Relaxed structures from a DFT study of these cases, among others:
- the (101) surface of Ni2Si (Pnma)
- the (111) surface of Ni2Si (Pnma)
- the (100) surface of Ni2Si (Pnma)
- the (110) surface of Ni2Si (Pnma)
- the (001) surface of Ni2Si (Pnma)
- the (012) surface of Ni2Si (Pnma)
- the (011) surface of Ni2Si (Pnma)
- the (102) surface of Ni2Si (Pnma)

They can include metastable forms and reference structures, such as a clean host or a free molecule. Learned potentials proposed many of the starting structures, and made any amorphous part.

A slab (14 Ni and 8 Si atoms), relaxed in rev-vdW-DF2 with the first 4 atoms held:
22
Lattice="3.7149 0 0 0 5.0157 0 0 0 26" pbc="T T F"
Si 2.786 3.942 11.431
Ni 2.786 1.66 11.808
Ni 0.929 3.355 12.662
Si 0.929 1.074 13.04
Si 0.929 1.138 6.125
Ni 2.786 4.845 6.758
Ni 2.786 2.234 7.258
Si 0.929 3.578 7.686
Ni 0.929 0.804 8.377
Ni 2.786 4.13 9.129
Si 2.786 1.431 9.529
Ni 0.929 2.723 10.131
Ni 0.929 0.198 10.829
Ni 2.786 4.818 13.642
Ni 2.785 2.293 14.339
Si 0.927 3.585 14.941
Ni 0.928 0.886 15.341
Ni 2.784 4.212 16.094
Si 2.785 1.438 16.785
Ni 0.927 2.782 17.213
Ni 0.927 0.171 17.713
Si 2.785 3.878 18.346

A slab (18 Ni and 8 Si atoms), relaxed in rev-vdW-DF2 with the first 6 atoms held:
26
Lattice="3.7149 0 0 0 5.0157 0 0 0 28" pbc="T T F"
Ni 2.786 4.168 12.034
Si 2.786 1.434 12.412
Ni 0.929 2.71 13.04
Ni 0.929 0.202 13.695
Si 2.786 3.942 14.323
Ni 2.786 1.66 14.7
Ni 0.929 2.686 6.283
Ni 0.929 0.235 6.756
Si 2.786 3.933 7.034
Ni 2.786 1.676 7.632
Ni 0.929 3.369 8.564
Si 0.929 1.073 8.874
Ni 2.786 4.799 9.522
Ni 2.786 2.28 10.162
Si 0.929 3.582 10.807
Ni 0.929 0.847 11.176
Ni 0.929 3.355 15.559
Si 0.929 1.075 15.927
Ni 2.786 4.788 16.573
Ni 2.786 2.291 17.213
Si 0.929 3.582 17.861
Ni 0.929 0.862 18.17
Ni 2.787 4.184 19.103
Si 2.787 1.426 19.701
Ni 0.929 2.743 19.979
Ni 0.929 0.179 20.451

A slab (16 Ni and 8 Si atoms), relaxed in rev-vdW-DF2 with the first 6 atoms held:
24
Lattice="3.7149 0 0 0 5.0157 0 0 0 27" pbc="T T F"
Ni 2.786 4.168 11.38
Si 2.786 1.434 11.757
Ni 0.929 2.71 12.385
Ni 0.929 0.202 13.04
Si 2.786 3.942 13.668
Ni 2.786 1.66 14.046
Ni 0.928 0.259 6.162
Si 2.786 4.043 6.573
Ni 2.787 1.743 7.006
Ni 0.929 3.339 7.806
Si 0.929 1.1 8.238
Ni 2.787 4.796 8.892
Ni 2.786 2.296 9.524
Si 0.929 3.593 10.117
Ni 0.929 0.85 10.52
Ni 0.929 3.358 14.907
Si 0.927 1.085 15.308
Ni 2.785 4.804 15.903
Ni 2.784 2.289 16.534
Si 0.927 3.608 17.189
Ni 0.925 0.831 17.62
Ni 2.784 4.251 18.419
Si 2.782 1.535 18.853
Ni 0.925 2.767 19.265

A slab (14 Ni and 8 Si atoms), relaxed in rev-vdW-DF2 with the first 6 atoms held:
22
Lattice="3.7149 0 0 0 5.0157 0 0 0 26" pbc="T T F"
Ni 2.786 4.168 10.752
Si 2.786 1.434 11.13
Ni 0.929 2.71 11.757
Ni 0.929 0.202 12.412
Si 2.786 3.942 13.04
Ni 2.786 1.66 13.418
Si 2.786 4.066 6.071
Ni 2.786 1.623 6.429
Ni 0.929 3.286 7.191
Si 0.928 0.989 7.551
Ni 2.786 4.787 8.265
Ni 2.786 2.296 8.902
Si 0.929 3.578 9.498
Ni 0.929 0.856 9.88
Ni 0.928 3.364 14.29
Si 0.929 1.07 14.672
Ni 2.786 4.803 15.267
Ni 2.785 2.279 15.905
Si 0.927 3.498 16.619
Ni 0.928 0.778 16.978
Ni 2.784 4.131 17.74
Si 2.786 1.558 18.099

A slab (18 Ni and 8 Si atoms), relaxed in rev-vdW-DF2 with the first 4 atoms held:
26
Lattice="3.7149 0 0 0 5.0157 0 0 0 28" pbc="T T F"
Si 0.929 3.582 12.662
Ni 0.929 0.848 13.04
Ni 2.786 4.168 13.894
Si 2.786 1.434 14.272
Ni 0.929 0.7 6.213
Ni 2.786 4.197 6.96
Si 2.786 1.652 7.057
Ni 0.929 2.744 7.89
Ni 0.929 0.204 8.555
Si 2.786 3.964 9.168
Ni 2.786 1.669 9.476
Ni 0.929 3.346 10.383
Si 0.929 1.081 10.743
Ni 2.786 4.818 11.391
Ni 2.786 2.298 12.031
Ni 0.929 2.717 14.903
Ni 0.929 0.197 15.543
Si 2.786 3.934 16.191
Ni 2.786 1.67 16.551
Ni 0.929 3.346 17.458
Si 0.929 1.051 17.766
Ni 2.786 4.811 18.379
Ni 2.786 2.271 19.043
Si 0.929 3.362 19.877
Ni 0.929 0.817 19.973
Ni 2.786 4.314 20.72

A slab (16 Ni and 8 Si atoms), relaxed in rev-vdW-DF2 with the first 4 atoms held:
24
Lattice="3.7149 0 0 0 5.0157 0 0 0 27" pbc="T T F"
Si 0.929 3.582 11.808
Ni 0.929 0.848 12.186
Ni 2.786 4.168 13.04
Si 2.786 1.434 13.418
Ni 2.786 4.228 6.142
Si 2.786 1.559 6.356
Ni 0.929 2.798 7.049
Ni 0.929 0.334 7.481
Si 2.786 4.03 8.321
Ni 2.786 1.683 8.687
Ni 0.929 3.365 9.512
Si 0.929 1.062 9.875
Ni 2.786 4.824 10.533
Ni 2.786 2.309 11.191
Ni 0.928 2.706 14.035
Ni 0.927 0.192 14.693
Si 2.784 3.953 15.351
Ni 2.784 1.65 15.714
Ni 0.926 3.332 16.54
Si 0.926 0.984 16.906
Ni 2.783 4.68 17.746
Ni 2.783 2.216 18.177
Si 0.926 3.456 18.87
Ni 0.926 0.785 19.085

A slab (22 Ni and 12 Si atoms), relaxed in rev-vdW-DF2 with the first 6 atoms held:
34
Lattice="3.7149 0 0 0 7.0401 0 0 0 27" pbc="T T F"
Si 0.929 2.715 11.602
Ni 0.929 0.427 11.829
Ni 0.929 4.953 12.474
Ni 2.786 2.087 12.878
Ni 2.786 6.613 13.524
Si 2.786 4.325 13.75
Ni 2.781 4.03 6.301
Si 2.78 6.344 6.311
Si 0.923 2.807 6.661
Ni 0.923 0.519 6.838
Ni 0.923 5.161 7.42
Ni 2.78 2.004 7.834
Ni 2.783 6.592 8.62
Si 2.782 4.293 8.671
Si 0.926 0.796 9.114
Ni 0.924 3.092 9.29
Ni 0.927 5.566 9.988
Ni 2.784 1.429 10.388
Ni 2.785 3.942 10.983
Si 2.785 6.229 11.241
Si 0.929 0.811 14.111
Ni 0.928 3.098 14.37
Ni 0.928 5.611 14.964
Ni 2.786 1.474 15.364
Ni 2.785 3.948 16.062
Si 2.785 6.244 16.238
Ni 0.928 0.449 16.733
Si 0.927 2.747 16.681
Ni 0.927 5.036 17.518
Ni 2.785 1.879 17.932
Ni 2.784 6.521 18.514
Si 2.784 4.234 18.691
Si 0.927 0.696 19.041
Ni 0.927 3.011 19.051

A slab (20 Ni and 12 Si atoms), relaxed in rev-vdW-DF2 with the first 6 atoms held:
32
Lattice="3.7149 0 0 0 7.0401 0 0 0 26" pbc="T T F"
Si 0.929 2.715 11.376
Ni 0.929 0.427 11.602
Ni 0.929 4.953 12.248
Ni 2.786 2.087 12.652
Ni 2.786 6.613 13.297
Si 2.786 4.325 13.524
Si 2.786 6.709 6.206
Ni 0.928 0.933 6.413
Si 0.928 3.243 6.646
Ni 0.928 5.494 7.061
Ni 2.786 2.094 7.62
Si 2.786 4.339 8.336
Ni 2.786 6.612 8.486
Si 0.928 0.837 8.782
Ni 0.928 3.112 9.113
Ni 0.929 5.567 9.752
Ni 2.786 1.428 10.166
Ni 2.786 3.954 10.729
Si 2.786 6.233 11.014
Si 0.929 0.807 13.885
Ni 0.929 3.086 14.171
Ni 0.929 5.612 14.733
Ni 2.786 1.473 15.147
Ni 2.786 3.928 15.787
Si 2.786 6.203 16.117
Ni 0.929 0.428 16.414
Si 0.929 2.701 16.564
Ni 0.929 4.947 17.278
Ni 2.786 1.548 17.838
Si 2.786 3.798 18.253
Ni 2.786 6.108 18.485
Si 0.929 0.333 18.693

A slab (20 Ni and 10 Si atoms), relaxed in rev-vdW-DF2 with the first 6 atoms held:
30
Lattice="3.7149 0 0 0 7.0401 0 0 0 26" pbc="T T F"
Si 0.929 2.715 11.016
Ni 0.929 0.427 11.242
Ni 0.929 4.953 11.888
Ni 2.786 2.087 12.291
Ni 2.786 6.613 12.937
Si 2.786 4.325 13.163
Si 0.929 2.904 6.247
Ni 0.929 0.594 6.404
Ni 0.929 5.083 6.928
Ni 2.786 2.027 7.317
Ni 2.786 6.595 7.864
Si 2.786 4.319 8.04
Si 0.929 0.751 8.585
Ni 0.929 3.078 8.741
Ni 0.929 5.577 9.396
Ni 2.786 1.422 9.811
Ni 2.786 3.954 10.378
Si 2.786 6.231 10.643
Si 0.929 0.809 13.536
Ni 0.929 3.086 13.8
Ni 0.929 5.618 14.368
Ni 2.786 1.463 14.782
Ni 2.786 3.963 15.439
Si 2.786 6.29 15.594
Si 0.929 2.721 16.138
Ni 0.929 0.445 16.315
Ni 0.929 5.013 16.862
Ni 2.786 1.957 17.251
Ni 2.786 6.447 17.774
Si 2.786 4.136 17.932

A slab (24 Ni and 10 Si atoms), relaxed in rev-vdW-DF2 with the first 6 atoms held:
34
Lattice="3.7149 0 0 0 7.0401 0 0 0 28" pbc="T T F"
Ni 2.786 1.433 12.065
Ni 2.786 3.947 12.711
Si 2.786 6.235 12.937
Si 0.929 2.715 13.297
Ni 0.929 0.427 13.524
Ni 0.929 4.953 14.169
Ni 0.929 3.109 6.173
Ni 0.929 5.415 6.815
Ni 2.786 1.663 7.138
Si 2.786 6.424 7.622
Ni 2.786 4.067 7.811
Si 0.929 2.745 8.283
Ni 0.929 0.451 8.44
Ni 0.929 5.014 9.238
Ni 2.786 2.118 9.63
Ni 2.786 6.619 10.073
Si 2.786 4.35 10.409
Si 0.929 0.808 10.717
Ni 0.929 3.107 11.049
Ni 0.929 5.651 11.666
Ni 2.786 2.131 14.568
Ni 2.786 6.627 15.185
Si 2.786 4.328 15.518
Si 0.929 0.83 15.826
Ni 0.929 3.099 16.162
Ni 0.929 5.639 16.605
Ni 2.786 1.493 16.997
Ni 2.786 3.971 17.795
Si 2.786 6.265 17.952
Ni 0.929 0.547 18.424
Si 0.929 2.904 18.613
Ni 0.929 5.183 19.097
Ni 2.786 1.895 19.42
Ni 2.786 6.629 20.061

A slab (22 Ni and 10 Si atoms), relaxed in rev-vdW-DF2 with the first 6 atoms held:
32
Lattice="3.7149 0 0 0 7.0401 0 0 0 26" pbc="T T F"
Ni 2.786 1.433 11.419
Ni 2.786 3.947 12.065
Si 2.786 6.235 12.291
Si 0.929 2.715 12.652
Ni 0.929 0.427 12.878
Ni 0.929 4.953 13.524
Ni 0.929 5.231 6.239
Ni 2.787 1.551 6.524
Si 0.929 2.78 7.027
Si 2.787 6.32 6.99
Ni 2.787 4 7.34
Ni 0.929 0.448 7.735
Ni 0.929 5.029 8.625
Ni 2.786 2.09 8.962
Ni 2.786 6.615 9.414
Si 2.786 4.309 9.759
Si 0.929 0.841 9.998
Ni 0.929 3.102 10.421
Ni 0.929 5.671 11.016
Ni 2.786 2.151 13.926
Ni 2.786 6.622 14.522
Si 2.786 4.361 14.945
Si 0.929 0.789 15.184
Ni 0.929 3.096 15.529
Ni 0.929 5.611 15.98
Ni 2.786 1.51 16.318
Ni 2.786 3.968 17.208
Ni 0.929 0.48 17.603
Si 2.786 6.3 17.916
Si 0.929 2.801 17.953
Ni 0.929 5.071 18.419
Ni 2.786 1.711 18.704
